Relaxed structures: Pm-3m KTaO3(110) on I-42d CuInS2(110)

2 cells of KTaO3(110) on 1 of CuInS2(110), with [1-11] along [1-11]; the film is strained by −1.4% and −2.4% in the plane and +1.2% along its normal. The learned potential PET-MAD placed the film on the substrate, for up to three pairs of terminations. DFT then relaxed up to 6 Å on each side of the interface, with the rest of the substrate held and the rest of the film rigid, and the same atoms of each slab alone.

The interface (12 Cu, 12 In, 14 K, 42 O, 24 S and 14 Ta atoms), relaxed in r2SCAN+rVV10:
118
Lattice="6.7768 0 0 -2.3177 6.3681 0 0 0 56" pbc="T T F"
S 1.046 3.769 6.695
S 5.702 0.843 6.819
In 1.35 5.997 7.427
Cu -0.854 2.984 7.495
Cu 2.058 3.312 8.677
In 0.067 0.03 8.844
S 4.342 3.916 8.764
S 2.329 0.976 8.984
S 1.138 4.064 10.669
In 5.593 3.179 10.779
Cu 1.089 6.367 10.779
S 5.591 0.704 10.904
S 2.187 0.704 12.615
Cu 0 0 12.728
In 2.23 3.184 12.728
S 4.546 4.072 12.841
S 5.705 0.888 14.559
In 3.388 0 14.672
Cu -1.159 3.184 14.672
S 1.028 3.888 14.785
S 4.416 3.888 16.502
In 0 0 16.615
Cu 2.23 3.184 16.615
S 2.316 0.888 16.728
S 1.157 4.072 18.446
Cu 3.388 0 18.559
In -1.159 3.184 18.559
S 5.575 0.704 18.672
S 2.187 0.704 20.39
Cu 0 0 20.502
In 2.23 3.184 20.502
S 4.546 4.072 20.615
S 5.705 0.888 22.333
In 3.388 0 22.446
Cu -1.159 3.184 22.446
S 1.028 3.888 22.559
S 4.406 3.878 24.264
Cu 2.232 3.174 24.376
In -2.314 6.355 24.383
S 2.312 0.898 24.517
S 1.1 4.151 26.119
In -1.143 3.151 26.301
Cu 3.29 0.051 26.446
S 5.538 0.688 26.438
Cu -1.892 6.239 27.688
In 2.039 3.345 28.226
S 4.52 4.087 28.29
S 2.297 0.833 28.365
O 0.351 2.667 29.543
O 2.163 5.121 29.532
K 4.71 1.497 29.996
O 0.044 0.002 30.746
K -0.091 4.875 30.662
Ta 1.13 1.671 30.89
O 2.653 2.924 30.915
Ta 3.32 4.799 30.94
O 2.343 0.648 32.229
O 4.696 3.982 32.209
O 0.143 2.37 32.312
O 2.299 5.476 32.319
K 0.049 0.003 33.708
Ta 3.399 0.024 33.697
O 4.593 1.563 33.661
Ta -1.128 3.201 33.691
K 2.297 3.17 33.728
O 0.072 4.729 33.761
O 2.315 0.798 35.108
O 0.039 2.359 35.125
O 4.536 3.964 35.099
O 2.287 5.572 35.129
O 0.04 0.007 36.545
Ta 1.155 1.599 36.546
K 4.542 1.599 36.546
O 2.269 3.191 36.545
K -0.005 4.783 36.546
Ta 3.385 4.783 36.546
O 2.29 0.803 37.974
O 0.016 2.395 37.97
O 4.519 3.987 37.974
O 2.246 5.579 37.97
K 0.039 0.007 39.396
Ta 3.429 0.007 39.396
O 4.543 1.599 39.396
Ta -1.119 3.191 39.396
K 2.268 3.191 39.396
O -0.004 4.783 39.396
O 2.29 0.803 40.82
O 0.016 2.395 40.824
O 4.519 3.987 40.82
O 2.246 5.579 40.824
O 0.04 0.007 42.247
Ta 1.155 1.599 42.247
K 4.542 1.599 42.247
O 2.269 3.191 42.247
K -0.005 4.783 42.247
Ta 3.385 4.783 42.247
O 2.29 0.803 43.675
O 0.016 2.395 43.671
O 4.519 3.987 43.675
O 2.246 5.579 43.671
O 4.57 1.579 45.05
O 0.023 4.763 45.05
K 0.039 0.007 45.056
Ta 3.384 0.038 45.103
Ta -1.163 3.223 45.103
K 2.269 3.191 45.056
O 0.111 2.328 46.433
O 2.34 5.513 46.433
O 2.475 0.672 46.657
O 4.705 3.856 46.657
Ta 1.072 1.659 47.843
Ta 3.301 4.843 47.843
O 2.494 3.033 47.974
O -2.053 6.217 47.974
K 4.58 1.573 48.624
K 0.032 4.757 48.624
O 0.195 2.27 49.289
O 2.424 5.454 49.289

The strained slab of Pm-3m KTaO3(110) alone (14 K, 42 O and 14 Ta atoms), relaxed in r2SCAN+rVV10:
70
Lattice="6.7768 0 0 -2.3177 6.3681 0 0 0 33.6" pbc="T T F"
O 0.219 2.33 6.907
O 2.377 5.413 6.908
K 4.582 1.573 6.995
K 0.039 4.753 7.913
O 2.566 2.984 8.199
O -2.081 6.237 8.171
Ta 1.07 1.671 8.351
Ta 3.287 4.839 8.351
O 2.423 0.656 9.575
O 4.704 3.914 9.575
O 0.131 2.376 9.759
O 2.304 5.48 9.759
K 0.032 0.013 11.13
Ta 3.378 0.043 11.104
O 4.583 1.571 11.127
Ta -1.169 3.227 11.104
K 2.274 3.189 11.146
O 0.038 4.754 11.165
O 2.278 0.818 12.503
O 0.02 2.387 12.541
O 4.503 3.995 12.503
O 2.256 5.58 12.541
O 0.01 0.029 13.956
Ta 1.125 1.621 13.957
K 4.512 1.62 13.957
O 2.24 3.213 13.956
K -0.035 4.804 13.957
Ta 3.355 4.805 13.957
O 2.26 0.824 15.384
O -0.014 2.416 15.381
O 4.49 4.008 15.384
O 2.216 5.6 15.381
K 0.009 0.028 16.807
Ta 3.399 0.029 16.807
O 4.513 1.621 16.807
Ta -1.149 3.213 16.807
K 2.239 3.212 16.807
O -0.034 4.805 16.807
O 2.26 0.824 18.231
O -0.013 2.416 18.235
O 4.49 4.008 18.231
O 2.216 5.6 18.235
O 0.01 0.029 19.657
Ta 1.125 1.621 19.658
K 4.512 1.62 19.658
O 2.24 3.213 19.657
K -0.035 4.804 19.658
Ta 3.355 4.805 19.658
O 2.26 0.824 21.086
O -0.014 2.416 21.082
O 4.49 4.008 21.086
O 2.216 5.6 21.082
K 0.01 0.029 22.467
Ta 3.354 0.06 22.514
O 4.54 1.601 22.461
K 2.239 3.213 22.467
Ta 5.584 3.244 22.514
O -0.007 4.785 22.461
O 0.081 2.35 23.844
O 2.31 5.534 23.844
O 2.445 0.694 24.067
O 4.675 3.877 24.067
Ta 1.042 1.68 25.253
Ta 3.271 4.864 25.253
O 2.465 3.055 25.385
O -2.083 6.239 25.385
K 4.55 1.595 26.035
K 0.003 4.779 26.035
O 0.165 2.292 26.7
O 2.395 5.476 26.7
